Relaxed structures from a DFT study of the Al-terminated θ-CuAl2(110) / 4 atomic planes of bcc W(110) / Al-terminated θ-CuAl2(110) junction

They can include metastable forms and reference structures, such as a clean host or a free molecule. Learned potentials proposed many of the starting structures, and made any amorphous part.

The stack (Al88Cu52W44), relaxed in r2SCAN under constraints:
184
Lattice="8.3158 0 0 0.3201 9.6617 0 0 0 47" pbc="T T F"
Al 2.627 1.317 6.5
Al 6.865 3.732 6.5
Al 2.787 6.148 6.5
Al 7.025 8.563 6.5
Cu 0.508 0.109 7.279
Cu 6.785 1.317 7.287
Cu 4.746 2.525 7.279
Cu 2.707 3.732 7.287
Cu 0.668 4.94 7.279
Cu 6.945 6.148 7.287
Cu 4.906 7.356 7.279
Cu 2.867 8.563 7.287
Al 4.666 0.109 8.066
Al 0.588 2.525 8.066
Al 4.826 4.94 8.066
Al 0.748 7.356 8.066
Al 7.411 0.049 9.415
Al 1.92 0.169 9.415
Al 3.333 2.465 9.415
Al 6.158 2.585 9.415
Al 7.571 4.88 9.415
Al 2.08 5 9.415
Al 3.493 7.295 9.415
Al 6.318 7.416 9.415
Al 4.666 0.109 10.765
Al 0.588 2.525 10.765
Al 4.826 4.94 10.765
Al 0.748 7.356 10.765
Cu 0.508 0.089 11.491
Cu 6.773 1.293 11.504
Cu 4.744 2.528 11.522
Cu 2.695 3.759 11.523
Cu 2.88 8.553 11.512
Cu 0.662 4.948 11.556
Cu 6.951 6.151 11.565
Cu 4.928 7.384 11.568
Al 2.604 1.323 12.238
Al 6.864 3.698 12.319
Al 2.775 6.158 12.373
Al 7.071 8.582 12.452
Al 8.219 1.308 13.613
Al 4.067 3.676 13.613
Al 5.484 6.16 13.619
Al 1.442 8.528 13.599
Al 5.525 1.374 13.701
Al 1.215 3.606 13.665
Al 8.324 6.19 13.733
Al 4.261 8.77 13.654
Al 2.712 1.429 14.892
Al 6.781 3.559 15.074
Al 2.465 6.338 15.207
Al 7.386 8.75 15.244
Cu 4.651 4.955 15.567
Cu 2.655 3.663 15.691
Cu 4.735 7.465 15.723
Cu 2.66 8.864 15.672
Cu 0.535 4.835 15.795
Cu 6.819 6.214 15.759
Cu 4.867 0.315 15.856
Cu 2.942 1.041 17.371
Al 6.625 1.51 17.373
Al 1.064 2.776 17.386
Al 4.356 3.186 17.481
Cu 7.149 4.149 17.483
Al 0.867 9.46 17.456
Cu 2.296 5.157 17.606
Al 8.41 6.6 17.579
Al 6.076 8.427 17.61
Al 5.202 5.845 17.711
Al 3.073 7.659 17.674
W 5.078 0.808 19.565
W 8.173 1.686 19.602
W 2.857 2.572 19.654
W 5.933 3.437 19.663
W 0.665 4.329 19.674
W 6.833 6.074 19.735
W 1.566 6.954 19.729
W 7.689 8.706 19.668
W 2.425 9.582 19.692
W 3.736 5.174 19.759
W 4.631 7.805 19.763
W 3.601 0.367 21.849
W 6.643 1.24 21.822
W 1.385 2.12 21.846
W 4.434 2.987 21.868
W 7.494 3.867 21.871
W 2.22 4.749 21.906
W 5.289 5.615 21.923
W 8.335 6.503 21.911
W 3.075 7.378 21.919
W 6.131 8.271 21.889
W 0.865 9.148 21.867
W 8.174 1.677 24.044
W 5.128 0.8 24.057
W 2.921 2.564 24.072
W 5.968 3.437 24.091
W 0.702 4.315 24.113
W 3.746 5.185 24.145
W 6.802 6.068 24.124
W 1.538 6.936 24.116
W 4.604 7.816 24.113
W 7.647 8.706 24.076
W 2.405 9.576 24.058
W 3.623 0.368 26.235
W 6.668 1.247 26.237
W 1.418 2.099 26.205
W 0.842 9.129 26.219
W 4.477 2.997 26.297
W 7.528 3.873 26.274
W 8.28 6.522 26.32
W 3.042 7.389 26.315
W 6.089 8.282 26.303
W 2.189 4.76 26.404
W 5.283 5.637 26.367
Al 1.987 0.144 28.261
Al 8.175 1.96 28.294
Al 5.195 0.903 28.392
Al 2.862 2.726 28.357
Cu 7.718 9.124 28.369
Al 5.969 3.758 28.51
Al 1.458 7.145 28.492
Cu 4.255 8.117 28.49
Cu 8.364 4.994 28.597
Al 3.733 5.475 28.6
Al 6.484 6.733 28.59
Cu 1.977 4.275 30.113
Cu 3.604 0.513 30.213
Cu 1.521 1.766 30.247
Cu 5.957 8.799 30.177
Cu 7.759 3.164 30.297
Cu 8.075 7.629 30.284
Cu 1.758 8.916 30.404
Al 4.174 3.047 30.724
Al 7.567 0.64 30.766
Al 3.889 7.516 30.896
Al 8.142 5.393 31.075
Al 5.105 0.494 32.238
Al 1.041 3.071 32.315
Al 2.622 5.339 32.271
Al 6.631 7.569 32.307
Al 2.264 0.464 32.351
Al 6.538 2.833 32.371
Al 5.317 5.272 32.356
Al 1.167 7.643 32.361
Al 3.849 2.886 33.519
Al 7.867 0.462 33.6
Al 8.017 5.289 33.728
Al 3.96 7.664 33.65
Cu 3.727 0.455 34.406
Cu 1.705 1.688 34.402
Cu 1.841 6.494 34.45
Cu 8.108 7.724 34.448
Cu 6.074 8.913 34.415
Cu 7.973 2.858 34.459
Cu 5.921 4.056 34.479
Cu 3.871 5.259 34.466
Al 5.84 1.66 35.205
Al 1.762 4.075 35.205
Al 6 6.491 35.205
Al 1.922 8.906 35.205
Al 0.27 1.6 36.555
Al 3.095 1.72 36.555
Al 4.508 4.015 36.555
Al 7.333 4.136 36.555
Al 0.43 6.431 36.555
Al 3.255 6.551 36.555
Al 4.668 8.846 36.555
Al 7.493 8.966 36.555
Al 5.84 1.66 37.905
Al 1.762 4.075 37.905
Al 6 6.491 37.905
Al 1.922 8.906 37.905
Cu 3.721 0.452 38.683
Cu 1.682 1.66 38.692
Cu 7.959 2.868 38.683
Cu 5.92 4.075 38.692
Cu 3.881 5.283 38.683
Cu 1.842 6.491 38.692
Cu 8.119 7.698 38.683
Cu 6.08 8.906 38.692
Al 7.879 0.452 39.471
Al 3.801 2.868 39.471
Al 8.039 5.283 39.471
Al 3.961 7.698 39.471

The stack (Al88Cu52W44), relaxed in r2SCAN under constraints:
184
Lattice="8.3158 0 0 0.3201 9.6617 0 0 0 47" pbc="T T F"
Al 2.627 1.317 6.5
Al 6.865 3.732 6.5
Al 2.787 6.148 6.5
Al 7.025 8.563 6.5
Cu 0.508 0.109 7.279
Cu 6.785 1.317 7.287
Cu 4.746 2.525 7.279
Cu 2.707 3.732 7.287
Cu 0.668 4.94 7.279
Cu 6.945 6.148 7.287
Cu 4.906 7.356 7.279
Cu 2.867 8.563 7.287
Al 4.666 0.109 8.066
Al 0.588 2.525 8.066
Al 4.826 4.94 8.066
Al 0.748 7.356 8.066
Al 7.411 0.049 9.415
Al 1.92 0.169 9.415
Al 3.333 2.465 9.415
Al 6.158 2.585 9.415
Al 7.571 4.88 9.415
Al 2.08 5 9.415
Al 3.493 7.295 9.415
Al 6.318 7.416 9.415
Al 4.666 0.109 10.765
Al 0.588 2.525 10.765
Al 4.826 4.94 10.765
Al 0.748 7.356 10.765
Cu 0.511 0.089 11.494
Cu 6.777 1.293 11.504
Cu 4.745 2.527 11.519
Cu 2.695 3.757 11.521
Cu 2.882 8.554 11.512
Cu 0.66 4.945 11.557
Cu 6.952 6.15 11.565
Cu 4.929 7.382 11.568
Al 2.604 1.323 12.249
Al 6.861 3.698 12.324
Al 2.773 6.158 12.366
Al 7.074 8.581 12.447
Al 8.222 1.305 13.617
Al 4.08 3.689 13.602
Al 5.5 6.159 13.622
Al 1.458 8.533 13.607
Al 5.525 1.374 13.69
Al 1.235 3.595 13.667
Al 8.348 6.188 13.73
Al 4.276 8.757 13.654
Al 2.778 1.42 14.899
Al 6.829 3.53 15.081
Al 2.508 6.325 15.201
Al 7.427 8.721 15.247
Cu 4.695 4.935 15.572
Cu 2.69 3.656 15.687
Cu 4.776 7.453 15.724
Cu 2.697 8.851 15.675
Cu 0.575 4.826 15.795
Cu 6.856 6.192 15.755
Cu 4.919 0.301 15.851
Cu 2.99 1.019 17.376
Al 6.666 1.503 17.374
Al 1.108 2.759 17.386
Al 4.39 3.176 17.483
Cu 7.191 4.141 17.485
Al 0.908 9.444 17.463
Cu 2.335 5.148 17.605
Al 8.445 6.592 17.578
Al 6.109 8.42 17.615
Al 5.247 5.833 17.712
Al 3.114 7.644 17.677
W 5.121 0.79 19.569
W 8.215 1.667 19.603
W 2.9 2.552 19.657
W 5.977 3.419 19.66
W 0.707 4.31 19.672
W 6.877 6.056 19.74
W 1.605 6.937 19.733
W 7.727 8.687 19.675
W 2.465 9.565 19.694
W 3.776 5.158 19.756
W 4.673 7.785 19.768
W 6.685 1.219 21.829
W 3.64 0.345 21.85
W 1.419 2.1 21.851
W 4.47 2.968 21.86
W 7.536 3.847 21.87
W 2.265 4.737 21.898
W 5.341 5.6 21.923
W 8.383 6.488 21.917
W 3.117 7.366 21.928
W 6.176 8.252 21.896
W 0.902 9.129 21.875
W 5.167 0.784 24.039
W 8.216 1.656 24.071
W 2.94 2.547 24.057
W 6.015 3.419 24.078
W 0.742 4.301 24.097
W 3.804 5.177 24.118
W 6.853 6.054 24.132
W 1.597 6.934 24.142
W 4.645 7.798 24.123
W 7.698 8.687 24.101
W 2.418 9.56 24.072
W 3.606 0.356 26.169
W 4.469 2.979 26.229
W 6.667 1.22 26.251
W 1.436 2.106 26.27
W 7.584 3.847 26.264
W 2.272 4.733 26.303
W 8.362 6.503 26.343
W 6.148 8.268 26.304
W 0.88 9.121 26.304
W 5.361 5.599 26.374
W 3.168 7.37 26.386
Al 2.15 0.12 28.288
Al 5.014 0.671 28.301
Cu 8.128 1.56 28.338
Al 6.015 3.289 28.279
Cu 3.13 2.537 28.452
Al 0.94 3.96 28.503
Al 3.653 5.097 28.484
Al 7.648 8.738 28.539
Cu 7.282 5.516 28.564
Al 1.517 7.028 28.556
Al 5.285 7.206 28.686
Cu 1.295 2.071 30.211
Cu 7.508 3.364 30.228
Cu 5.412 4.793 30.212
Cu 1.322 9.085 30.249
Cu 3.299 0.721 30.344
Cu 5.27 2.137 30.327
Cu 5.707 9.056 30.334
Al 3.443 7.788 30.658
Al 7.396 0.849 30.869
Al 3.224 3.534 30.881
Al 7.672 5.827 30.965
Al 1.768 0.745 32.319
Al 6.087 3.341 32.318
Al 0.613 3.369 32.282
Al 2.023 5.692 32.325
Al 0.641 7.985 32.317
Al 4.721 0.844 32.381
Al 4.747 5.751 32.37
Al 6.236 7.957 32.421
Al 3.469 8.047 33.515
Al 7.378 0.835 33.626
Al 3.316 3.289 33.655
Al 7.567 5.691 33.692
Cu 3.214 0.832 34.414
Cu 1.188 2.058 34.4
Cu 7.474 3.26 34.443
Cu 5.437 4.461 34.458
Cu 3.398 5.674 34.496
Cu 1.374 6.891 34.461
Cu 7.645 8.107 34.485
Cu 5.576 9.295 34.474
Al 5.352 2.053 35.214
Al 1.274 4.469 35.214
Al 5.512 6.884 35.214
Al 1.434 9.3 35.214
Al 8.097 1.993 36.564
Al 2.606 2.114 36.564
Al 4.019 4.409 36.564
Al 6.844 4.529 36.564
Al 8.257 6.824 36.564
Al 2.766 6.944 36.564
Al 4.179 9.239 36.564
Al 7.004 9.36 36.564
Al 5.352 2.053 37.914
Al 1.274 4.469 37.914
Al 5.512 6.884 37.914
Al 1.434 9.3 37.914
Cu 3.233 0.846 38.692
Cu 1.194 2.053 38.701
Cu 7.471 3.261 38.692
Cu 5.432 4.469 38.701
Cu 3.393 5.676 38.692
Cu 1.354 6.884 38.701
Cu 7.631 8.092 38.692
Cu 5.592 9.3 38.701
Al 7.391 0.846 39.479
Al 3.313 3.261 39.479
Al 7.551 5.676 39.479
Al 3.473 8.092 39.479

The stack (Al88Cu52W44), relaxed in r2SCAN under constraints:
184
Lattice="8.3158 0 0 0.3201 9.6617 0 0 0 47" pbc="T T F"
Al 2.627 1.317 6.5
Al 6.865 3.732 6.5
Al 2.787 6.148 6.5
Al 7.025 8.563 6.5
Cu 0.508 0.109 7.279
Cu 6.785 1.317 7.287
Cu 4.746 2.525 7.279
Cu 2.707 3.732 7.287
Cu 0.668 4.94 7.279
Cu 6.945 6.148 7.287
Cu 4.906 7.356 7.279
Cu 2.867 8.563 7.287
Al 4.666 0.109 8.066
Al 0.588 2.525 8.066
Al 4.826 4.94 8.066
Al 0.748 7.356 8.066
Al 7.411 0.049 9.415
Al 1.92 0.169 9.415
Al 3.333 2.465 9.415
Al 6.158 2.585 9.415
Al 7.571 4.88 9.415
Al 2.08 5 9.415
Al 3.493 7.295 9.415
Al 6.318 7.416 9.415
Al 4.666 0.109 10.765
Al 0.588 2.525 10.765
Al 4.826 4.94 10.765
Al 0.748 7.356 10.765
Cu 0.51 0.09 11.492
Cu 6.775 1.293 11.504
Cu 4.744 2.528 11.519
Cu 2.695 3.758 11.522
Cu 2.881 8.554 11.511
Cu 0.66 4.946 11.556
Cu 6.951 6.15 11.565
Cu 4.929 7.383 11.568
Al 2.604 1.323 12.246
Al 6.862 3.697 12.322
Al 2.774 6.158 12.368
Al 7.073 8.581 12.449
Al 8.221 1.304 13.617
Al 4.074 3.683 13.606
Al 5.492 6.161 13.62
Al 1.449 8.527 13.6
Al 5.524 1.374 13.692
Al 1.225 3.598 13.666
Al 8.335 6.187 13.732
Al 4.268 8.764 13.654
Al 2.758 1.427 14.898
Al 6.805 3.537 15.081
Al 2.487 6.331 15.202
Al 7.412 8.731 15.247
Cu 4.676 4.944 15.568
Cu 2.674 3.662 15.689
Cu 4.755 7.461 15.723
Cu 2.674 8.86 15.67
Cu 0.555 4.826 15.795
Cu 6.838 6.201 15.756
Cu 4.901 0.309 15.851
Cu 2.974 1.023 17.378
Al 6.647 1.511 17.387
Al 1.091 2.762 17.393
Al 4.371 3.181 17.489
Cu 7.168 4.147 17.486
Al 0.89 9.459 17.465
Cu 2.315 5.157 17.6
Al 8.429 6.601 17.573
Al 6.096 8.43 17.612
Al 5.22 5.843 17.707
Al 3.092 7.659 17.673
W 5.102 0.798 19.58
W 8.199 1.672 19.62
W 2.879 2.556 19.664
W 5.959 3.42 19.667
W 0.687 4.315 19.673
W 3.759 5.157 19.75
W 6.858 6.059 19.731
W 1.587 6.943 19.723
W 7.711 8.697 19.673
W 2.446 9.575 19.701
W 4.655 7.795 19.759
W 3.628 0.36 21.865
W 6.667 1.228 21.85
W 1.398 2.103 21.871
W 4.449 2.965 21.881
W 7.513 3.84 21.875
W 2.236 4.729 21.896
W 5.316 5.597 21.903
W 8.362 6.493 21.898
W 3.101 7.376 21.904
W 6.167 8.269 21.884
W 0.895 9.147 21.881
W 5.153 0.795 24.105
W 8.187 1.664 24.126
W 2.927 2.54 24.11
W 5.978 3.401 24.102
W 0.719 4.281 24.108
W 3.766 5.169 24.09
W 6.845 6.04 24.073
W 1.575 6.937 24.086
W 4.633 7.816 24.068
W 7.693 8.709 24.085
W 2.42 9.587 24.094
W 5.286 5.598 26.229
W 8.385 6.5 26.249
W 6.183 8.234 26.214
W 3.656 0.353 26.274
W 4.41 2.994 26.313
W 7.485 3.858 26.313
W 2.218 4.753 26.309
W 3.115 7.386 26.255
W 0.92 9.138 26.303
W 6.63 1.235 26.391
W 1.409 2.112 26.364
Al 6.75 6.278 28.272
Al 4.626 8.099 28.304
Cu 3.842 5.598 28.379
Al 1.639 7.039 28.404
Al 7.621 8.866 28.363
Al 2.1 0.229 28.509
Al 5.898 3.618 28.493
Cu 0.382 4.579 28.493
Cu 4.504 1.457 28.597
Al 8.173 1.943 28.591
Al 2.623 3.199 28.586
Cu 6.431 0.745 30.128
Cu 2.083 5.266 30.183
Cu 8.366 6.637 30.222
Cu 4.201 4.102 30.292
Cu 6.285 7.898 30.256
Cu 4.203 9.298 30.307
Cu 6.206 5.38 30.411
Al 0.631 9.168 30.725
Al 4.016 6.77 30.777
Al 8.337 3.972 30.899
Al 4.288 1.866 31.076
Al 1.547 6.627 32.246
Al 7.047 1.813 32.288
Al 2.751 4.038 32.313
Al 5.793 9.202 32.324
Al 1.428 1.744 32.36
Al 5.599 4.124 32.374
Al 7.016 6.599 32.359
Al 2.976 8.969 32.377
Al 8.597 9.022 33.526
Al 4.298 6.598 33.61
Al 4.127 1.764 33.729
Al 8.385 4.138 33.657
Cu 2.183 5.387 34.422
Cu 8.475 6.591 34.413
Cu 6.453 7.824 34.41
Cu 2.033 0.53 34.485
Cu 8.299 1.733 34.474
Cu 6.268 2.968 34.459
Cu 4.218 4.198 34.457
Cu 4.405 8.995 34.467
Al 6.189 0.55 35.213
Al 2.111 2.965 35.213
Al 6.349 5.381 35.213
Al 2.271 7.796 35.213
Al 0.619 0.49 36.563
Al 3.444 0.61 36.563
Al 4.857 2.905 36.563
Al 7.682 3.026 36.563
Al 0.779 5.321 36.563
Al 3.604 5.441 36.563
Al 5.017 7.736 36.563
Al 7.842 7.856 36.563
Al 6.189 0.55 37.912
Al 2.111 2.965 37.912
Al 6.349 5.381 37.912
Al 2.271 7.796 37.912
Cu 2.031 0.55 38.699
Cu 8.308 1.758 38.691
Cu 6.269 2.965 38.699
Cu 4.23 4.173 38.691
Cu 2.191 5.381 38.699
Cu 8.468 6.588 38.691
Cu 6.429 7.796 38.699
Cu 4.39 9.004 38.691
Al 4.15 1.758 39.478
Al 8.388 4.173 39.478
Al 4.31 6.588 39.478
Al 8.548 9.004 39.478

The stack (Al88Cu52W44), relaxed in r2SCAN under constraints:
184
Lattice="8.3158 0 0 0.3201 9.6617 0 0 0 47" pbc="T T F"
Al 5.722 0.844 6.5
Al 1.644 3.26 6.5
Al 5.882 5.675 6.5
Al 1.804 8.09 6.5
Cu 1.564 0.844 7.287
Cu 7.841 2.052 7.279
Cu 5.802 3.26 7.287
Cu 3.763 4.467 7.279
Cu 1.724 5.675 7.287
Cu 8.001 6.883 7.279
Cu 5.962 8.09 7.287
Cu 3.923 9.298 7.279
Al 3.683 2.052 8.066
Al 7.921 4.467 8.066
Al 3.843 6.883 8.066
Al 8.081 9.298 8.066
Al 6.428 1.992 9.415
Al 0.937 2.112 9.415
Al 2.351 4.407 9.415
Al 5.175 4.527 9.415
Al 6.588 6.823 9.415
Al 1.097 6.943 9.415
Al 2.511 9.238 9.415
Al 5.335 9.358 9.415
Al 3.683 2.052 10.765
Al 7.921 4.467 10.765
Al 3.843 6.883 10.765
Al 8.081 9.298 10.765
Cu 1.574 0.867 11.498
Cu 7.828 2.068 11.502
Cu 8.007 6.865 11.547
Cu 5.967 8.076 11.484
Cu 3.936 9.311 11.514
Cu 5.788 3.263 11.553
Cu 3.744 4.455 11.579
Cu 1.721 5.677 11.558
Al 5.714 0.827 12.35
Al 5.881 5.689 12.346
Al 1.821 8.105 12.331
Al 1.616 3.258 12.379
Al 0.138 0.718 13.522
Al 4.516 8.065 13.587
Al 7.311 8.165 13.604
Al 2.888 0.795 13.664
Al 4.374 3.178 13.682
Al 7.277 3.26 13.651
Al 0.314 5.677 13.739
Al 3.172 5.763 13.684
Al 5.574 0.856 15.077
Al 1.409 3.402 15.13
Al 6.018 5.699 15.126
Al 1.895 8.429 15.081
Cu 5.808 8.201 15.63
Cu 7.933 1.719 15.664
Cu 5.927 3.223 15.666
Cu 8.064 7.172 15.739
Cu 3.377 2.007 15.796
Cu 3.868 4.535 15.754
Cu 1.822 5.885 15.773
Al 1.557 1.009 17.32
Al 7.465 9.612 17.325
Al 3.6 6.459 17.442
Cu 1.445 7.918 17.434
Al 4.325 9.237 17.404
Al 4.917 2.219 17.639
Al 7.745 3.156 17.588
Al 2.402 3.892 17.6
Cu 5.667 4.726 17.603
Al 6.483 7.074 17.615
Cu 0.278 5.547 17.651
W 5.446 0.113 19.62
W 0.116 0.975 19.632
W 3.151 1.841 19.604
W 7.981 7.991 19.627
W 2.674 8.867 19.59
W 0.943 3.607 19.721
W 4.025 4.479 19.685
W 7.084 5.358 19.723
W 1.86 6.225 19.651
W 4.884 7.126 19.675
W 6.246 2.748 19.768
W 1.668 1.407 21.84
W 3.348 6.69 21.847
W 1.151 8.446 21.823
W 4.204 9.328 21.826
W 6.943 0.534 21.851
W 4.706 2.286 21.876
W 7.769 3.17 21.907
W 2.509 4.04 21.878
W 5.55 4.93 21.888
W 0.309 5.814 21.87
W 6.416 7.571 21.851
W 4.895 7.121 24.042
W 2.675 8.881 24.023
W 5.418 0.103 24.054
W 0.14 0.982 24.09
W 3.181 1.856 24.079
W 6.24 2.723 24.104
W 0.977 3.605 24.107
W 4.028 4.48 24.08
W 7.096 5.362 24.084
W 1.819 6.238 24.06
W 7.935 8.011 24.052
W 3.36 6.693 26.207
W 6.419 7.572 26.246
W 1.185 8.445 26.209
W 4.198 9.303 26.163
W 6.974 0.549 26.325
W 1.692 1.414 26.297
W 4.678 2.276 26.31
W 7.77 3.184 26.34
W 2.463 4.06 26.303
W 5.56 4.925 26.255
W 0.269 5.826 26.279
Al 5.207 0.173 28.291
Al 3.959 4.981 28.315
Cu 1.85 6.508 28.278
Cu 4.774 7.331 28.328
Al 8.042 8.163 28.329
Al 2.698 8.899 28.342
Al 6.117 2.817 28.526
Cu 0.683 4.139 28.496
Al 6.843 5.596 28.489
Al 0.25 1.388 28.611
Al 2.979 2.443 28.604
Cu 6.746 0.391 30.134
Cu 2.379 4.885 30.191
Cu 0.305 6.174 30.156
Cu 6.574 7.524 30.176
Cu 2.19 0.677 30.264
Cu 4.637 3.858 30.3
Cu 4.515 8.835 30.264
Al 0.227 3.633 30.848
Al 4.425 6.359 30.804
Al 0.718 8.656 30.8
Al 4.548 1.54 30.852
Al 7.273 6.3 32.246
Al 1.814 6.384 32.19
Al 6.069 8.883 32.247
Al 7.233 1.606 32.265
Al 3.133 3.898 32.326
Al 5.927 3.999 32.343
Al 3.165 8.802 32.279
Al 1.669 1.683 32.404
Al 4.408 1.576 33.579
Al 0.306 3.96 33.597
Al 4.562 6.376 33.584
Al 0.511 8.807 33.55
Cu 6.698 7.61 34.35
Cu 2.294 0.336 34.426
Cu 0.234 1.536 34.43
Cu 6.507 2.753 34.416
Cu 4.476 3.989 34.446
Cu 2.436 5.199 34.383
Cu 0.406 6.389 34.372
Cu 4.655 8.802 34.376
Al 6.439 0.352 35.164
Al 2.362 2.768 35.164
Al 6.6 5.183 35.164
Al 2.522 7.598 35.164
Al 0.869 0.292 36.514
Al 3.694 0.412 36.514
Al 5.107 2.707 36.514
Al 7.932 2.828 36.514
Al 1.029 5.123 36.514
Al 3.854 5.243 36.514
Al 5.267 7.538 36.514
Al 8.092 7.659 36.514
Al 6.439 0.352 37.863
Al 2.362 2.768 37.863
Al 6.6 5.183 37.863
Al 2.522 7.598 37.863
Cu 0.243 1.56 38.642
Cu 4.481 3.975 38.642
Cu 0.403 6.391 38.642
Cu 4.641 8.806 38.642
Cu 2.282 0.352 38.65
Cu 6.52 2.768 38.65
Cu 2.442 5.183 38.65
Cu 6.68 7.598 38.65
Al 4.401 1.56 39.429
Al 0.323 3.975 39.429
Al 4.561 6.391 39.429
Al 0.483 8.806 39.429

The stack (Al88Cu52W44), relaxed in r2SCAN under constraints:
184
Lattice="8.3158 0 0 0.3201 9.6617 0 0 0 47" pbc="T T F"
Al 6.819 1.552 6.5
Al 2.741 3.968 6.5
Al 6.979 6.383 6.5
Al 2.901 8.799 6.5
Cu 4.7 0.345 7.279
Cu 2.661 1.552 7.287
Cu 0.622 2.76 7.279
Cu 6.899 3.968 7.287
Cu 4.86 5.175 7.279
Cu 2.821 6.383 7.287
Cu 0.782 7.591 7.279
Cu 7.059 8.799 7.287
Al 0.542 0.345 8.066
Al 4.78 2.76 8.066
Al 0.702 5.175 8.066
Al 4.94 7.591 8.066
Al 3.288 0.284 9.415
Al 6.113 0.405 9.415
Al 7.526 2.7 9.415
Al 2.035 2.82 9.415
Al 3.448 5.115 9.415
Al 6.273 5.236 9.415
Al 7.686 7.531 9.415
Al 2.195 7.651 9.415
Al 0.542 0.345 10.765
Al 4.78 2.76 10.765
Al 0.702 5.175 10.765
Al 4.94 7.591 10.765
Cu 4.687 0.333 11.517
Cu 2.655 1.568 11.488
Cu 0.795 7.574 11.504
Cu 7.05 8.777 11.501
Cu 0.614 2.776 11.551
Cu 6.901 3.967 11.56
Cu 4.877 5.187 11.583
Cu 2.836 6.38 11.556
Al 6.798 1.539 12.343
Al 2.739 3.955 12.349
Al 7.006 6.386 12.379
Al 2.908 8.817 12.353
Al 8.487 8.918 13.526
Al 1.31 1.475 13.613
Al 4.106 1.583 13.594
Al 5.457 3.882 13.692
Al 8.317 3.964 13.745
Al 1.351 6.384 13.656
Al 4.253 6.464 13.689
Al 5.734 8.851 13.668
Al 6.76 1.201 15.093
Al 2.628 3.932 15.135
Al 7.222 6.234 15.135
Al 3.059 8.779 15.084
Cu 2.816 1.433 15.641
Cu 2.699 6.413 15.676
Cu 0.695 7.922 15.673
Cu 0.571 2.476 15.753
Cu 6.81 3.756 15.784
Cu 4.766 5.111 15.766
Cu 5.259 7.639 15.805
Al 1.164 0.036 17.334
Al 7.076 8.639 17.332
Al 4.312 0.409 17.413
Cu 7.185 1.726 17.449
Al 5.036 3.19 17.464
Al 2.152 2.568 17.631
Cu 2.965 4.917 17.617
Al 6.232 5.755 17.614
Al 0.884 6.484 17.599
Al 3.715 7.422 17.649
Cu 8.351 4.091 17.671
W 5.953 0.785 19.609
W 0.65 1.66 19.645
W 5.476 7.81 19.617
W 8.513 8.677 19.64
W 3.185 9.539 19.63
W 3.745 2.527 19.694
W 6.768 3.423 19.676
W 1.545 4.29 19.741
W 4.605 5.171 19.703
W 7.686 6.041 19.736
W 2.384 6.902 19.78
W 4.428 0.325 21.845
W 7.476 1.208 21.84
W 6.954 8.242 21.842
W 2.214 2.08 21.874
W 5.279 2.963 21.872
W 8.322 3.838 21.891
W 3.08 4.714 21.913
W 6.112 5.608 21.895
W 0.859 6.476 21.919
W 3.919 7.361 21.888
W 1.693 9.119 21.858
W 8.481 8.677 24.043
W 5.942 0.771 24.051
W 0.696 1.657 24.07
W 3.74 2.525 24.085
W 6.807 3.411 24.077
W 1.545 4.284 24.121
W 4.59 5.164 24.117
W 7.645 6.04 24.104
W 2.395 6.911 24.124
W 5.421 7.793 24.089
W 3.236 9.549 24.071
W 7.452 1.216 26.203
W 6.945 8.247 26.211
W 1.671 9.122 26.202
W 4.428 0.328 26.292
W 2.253 2.08 26.291
W 5.263 2.96 26.251
W 8.365 3.843 26.305
W 6.147 5.605 26.318
W 0.839 6.477 26.306
W 3.076 4.716 26.366
W 3.889 7.346 26.373
Cu 0.595 1.532 28.23
Al 6.796 3.142 28.313
Al 8.476 8.709 28.276
Al 3.034 9.468 28.35
Cu 6.11 0.738 28.435
Al 5.615 8.04 28.421
Al 3.949 2.406 28.51
Cu 1.758 3.861 28.512
Al 4.671 5.323 28.565
Al 7.74 5.725 28.587
Al 2.179 6.543 28.638
Cu 2.106 1.768 30.147
Cu 3.981 7.539 30.077
Cu 4.219 0.384 30.153
Cu 8.325 3.055 30.216
Cu 8.018 0.455 30.286
Cu 6.164 4.31 30.312
Cu 8.532 7.452 30.299
Al 6.039 1.863 30.845
Al 6.216 6.666 30.833
Al 2.147 4.271 30.902
Al 2.161 8.943 30.93
Al 3.454 1.664 32.237
Al 3.454 6.381 32.247
Al 0.61 1.637 32.259
Al 4.796 4.011 32.324
Al 7.618 4.133 32.345
Al 4.924 8.763 32.252
Al 7.744 8.795 32.273
Al 0.733 6.353 32.409
Al 6.124 1.641 33.628
Al 2.085 4.057 33.645
Al 6.303 6.447 33.569
Al 2.214 8.85 33.605
Cu 4.005 0.405 34.387
Cu 1.989 1.626 34.395
Cu 8.261 2.811 34.4
Cu 4.209 5.263 34.412
Cu 8.414 7.682 34.447
Cu 6.37 8.882 34.387
Cu 6.231 4.038 34.459
Cu 2.158 6.464 34.455
Al 8.182 0.419 35.183
Al 4.104 2.834 35.183
Al 8.342 5.249 35.183
Al 4.264 7.665 35.183
Al 2.612 0.358 36.532
Al 5.437 0.479 36.532
Al 6.85 2.774 36.532
Al 1.359 2.894 36.532
Al 2.772 5.189 36.532
Al 5.597 5.31 36.532
Al 7.01 7.605 36.532
Al 1.519 7.725 36.532
Al 8.182 0.419 37.882
Al 4.104 2.834 37.882
Al 8.342 5.249 37.882
Al 4.264 7.665 37.882
Cu 4.024 0.419 38.669
Cu 1.985 1.626 38.661
Cu 8.262 2.834 38.669
Cu 6.223 4.042 38.661
Cu 4.184 5.249 38.669
Cu 2.145 6.457 38.661
Cu 8.422 7.665 38.669
Cu 6.383 8.873 38.661
Al 6.143 1.626 39.448
Al 2.065 4.042 39.448
Al 6.303 6.457 39.448
Al 2.225 8.873 39.448
